Relaxed structures from a DFT study of a free-standing (100) film of 6 cation layers cut from cubic (fluorite, Fm-3m) CeO2; with 4 H2O taken up on each face per 29 Å² cell

They can include metastable forms, forms that only their symmetry keeps from distorting, and reference structures, such as a clean host or a free molecule. Many lattices were held, and may come from another functional. Learned potentials proposed many of the starting structures, and made any amorphous part.

A film (12 Ce, 16 H and 32 O atoms), relaxed in r2SCAN+rVV10:
60
Lattice="5.4268 0 0 0 5.4268 0 0 0 35.7" pbc="T T F"
H 4.985 2.875 6.998
H 2.334 2.635 7.11
O 1.424 2.471 7.424
O 4.111 2.908 7.42
H 1.519 1.753 8.082
H 4.213 2.274 8.164
H 1.123 3.548 8.873
H 3.886 4.179 8.863
H 2.475 0.251 9.652
O 1.787 0.952 9.789
O 4.509 1.766 9.844
H 5.218 2.465 9.841
O 0.96 3.652 9.837
O 3.684 4.461 9.778
Ce 0.005 5.419 11.045
Ce 2.717 2.694 11.089
O 4.011 1.299 12.441
O 1.295 1.387 12.423
O 4.097 4.022 12.403
O 1.383 4.096 12.417
Ce 5.411 2.701 13.779
Ce 2.698 5.414 13.78
O 1.346 1.342 15.135
O 4.059 1.348 15.143
O 1.339 4.055 15.137
O 4.052 4.061 15.128
Ce 2.699 2.701 16.493
Ce 5.413 5.415 16.493
O 1.344 1.346 17.85
O 4.058 4.058 17.845
O 4.057 1.344 17.854
O 1.344 4.059 17.853
Ce 5.414 2.701 19.207
Ce 2.702 5.415 19.207
O 1.342 1.341 20.565
O 4.056 1.348 20.567
O 1.348 4.054 20.571
O 4.062 4.061 20.556
Ce 2.702 2.701 21.92
Ce 5.416 5.414 21.921
O 4.103 1.297 23.278
O 1.385 1.385 23.284
O 4.016 4.013 23.259
O 1.312 4.099 23.297
Ce 5.411 2.719 24.612
Ce 2.709 0.008 24.655
O 0.943 0.962 25.864
O 3.67 1.789 25.912
O 1.752 3.685 25.922
O 4.484 4.511 25.856
H 5.184 5.219 25.859
H 2.969 2.477 26.049
H 0.839 1.123 26.828
H 1.47 3.886 26.837
H 4.991 4.21 27.536
H 4.47 1.517 27.618
O 5.188 1.421 28.277
O 0.197 4.108 28.28
H 5.351 2.33 28.591
H 0.165 4.982 28.702

A film (12 Ce, 16 H and 32 O atoms), relaxed in r2SCAN+rVV10:
60
Lattice="5.4268 0 0 0 5.4268 0 0 0 35.6" pbc="T T F"
H 5 2.504 6.987
H 2.271 2.782 6.978
O 4.084 2.435 7.312
O 1.376 2.888 7.346
H 4.075 1.719 7.977
H 1.345 2.253 8.093
H 4.296 3.56 8.783
H 1.562 4.172 8.783
H 2.952 0.263 9.562
O 3.639 0.963 9.699
H 0.203 2.47 9.747
O 4.451 3.66 9.747
O 1.734 4.468 9.701
O 0.909 1.769 9.766
Ce 2.703 2.696 11.006
Ce 5.413 5.421 10.962
O 4.123 1.385 12.339
O 1.322 4.021 12.323
O 4.037 4.094 12.332
O 1.408 1.298 12.36
Ce 0.007 2.698 13.697
Ce 2.72 5.411 13.698
O 1.367 4.057 15.05
O 1.36 1.344 15.062
O 4.074 1.338 15.054
O 4.08 4.051 15.051
Ce 2.72 2.696 16.411
Ce 0.006 5.411 16.411
O 1.363 1.34 17.771
O 4.077 1.339 17.768
O 1.362 4.053 17.769
O 4.075 4.053 17.765
Ce 0.005 2.696 19.125
Ce 2.72 5.409 19.125
O 1.359 1.336 20.484
O 4.073 1.343 20.482
O 1.364 4.049 20.488
O 4.078 4.057 20.475
Ce 2.718 2.696 21.838
Ce 0.005 5.41 21.839
O 4.117 1.294 23.195
O 1.399 1.381 23.203
O 4.03 4.009 23.177
O 1.326 4.095 23.215
Ce 5.424 2.716 24.53
Ce 2.722 0.005 24.574
O 0.954 0.96 25.784
O 3.68 1.788 25.828
O 1.763 3.684 25.843
O 4.495 4.509 25.773
H 5.195 5.218 25.777
H 2.979 2.476 25.967
H 0.849 1.122 26.747
H 1.479 3.887 26.757
H 4.478 1.519 27.535
H 4.998 4.212 27.455
O 5.194 1.423 28.195
O 0.203 4.111 28.2
H 5.356 2.333 28.511
H 0.169 4.985 28.622

A film (12 Ce, 16 H and 32 O atoms), relaxed in r2SCAN+rVV10:
60
Lattice="5.4268 0 0 0 5.4268 0 0 0 35.6" pbc="T T F"
H 2.636 2.269 7.009
H 2.914 4.999 7.016
O 2.983 4.083 7.34
O 2.53 1.375 7.377
H 3.698 4.073 8.007
H 3.164 1.343 8.125
H 1.244 1.559 8.813
H 1.856 4.293 8.813
H 5.152 2.948 9.592
O 0.948 1.73 9.731
O 4.452 3.636 9.729
H 2.946 0.2 9.777
O 3.646 0.906 9.796
O 1.755 4.447 9.777
Ce 2.718 2.699 11.036
Ce 5.42 5.409 10.993
O 1.392 1.318 12.353
O 4.115 1.404 12.39
O 1.318 4.032 12.362
O 4.027 4.119 12.369
Ce 2.713 0.003 13.727
Ce 0 2.715 13.728
O 1.354 1.362 15.078
O 4.067 1.354 15.092
O 1.36 4.075 15.083
O 4.073 4.068 15.082
Ce 0 0.001 16.441
Ce 2.714 2.715 16.441
O 1.358 1.357 17.796
O 4.072 1.357 17.802
O 1.357 4.071 17.8
O 4.07 4.071 17.794
Ce 2.715 0 19.155
Ce 0 2.714 19.155
O 1.355 1.353 20.513
O 4.069 1.36 20.514
O 1.361 4.067 20.518
O 4.075 4.074 20.504
Ce 2.715 2.713 21.868
Ce 0.002 5.426 21.869
O 4.115 1.31 23.227
O 1.397 1.397 23.234
O 4.027 4.025 23.206
O 1.324 4.111 23.244
Ce 2.723 0.02 24.603
Ce 5.424 2.731 24.56
O 0.96 0.981 25.819
O 4.497 4.524 25.801
H 5.197 5.23 25.82
O 3.69 1.794 25.867
O 1.768 3.699 25.866
H 2.99 2.481 26.004
H 0.861 1.138 26.782
H 1.472 3.873 26.783
H 4.98 4.094 27.474
H 4.447 1.365 27.59
O 0.188 4.065 28.222
O 5.163 1.356 28.255
H 5.231 0.441 28.582
H 0.082 3.171 28.591
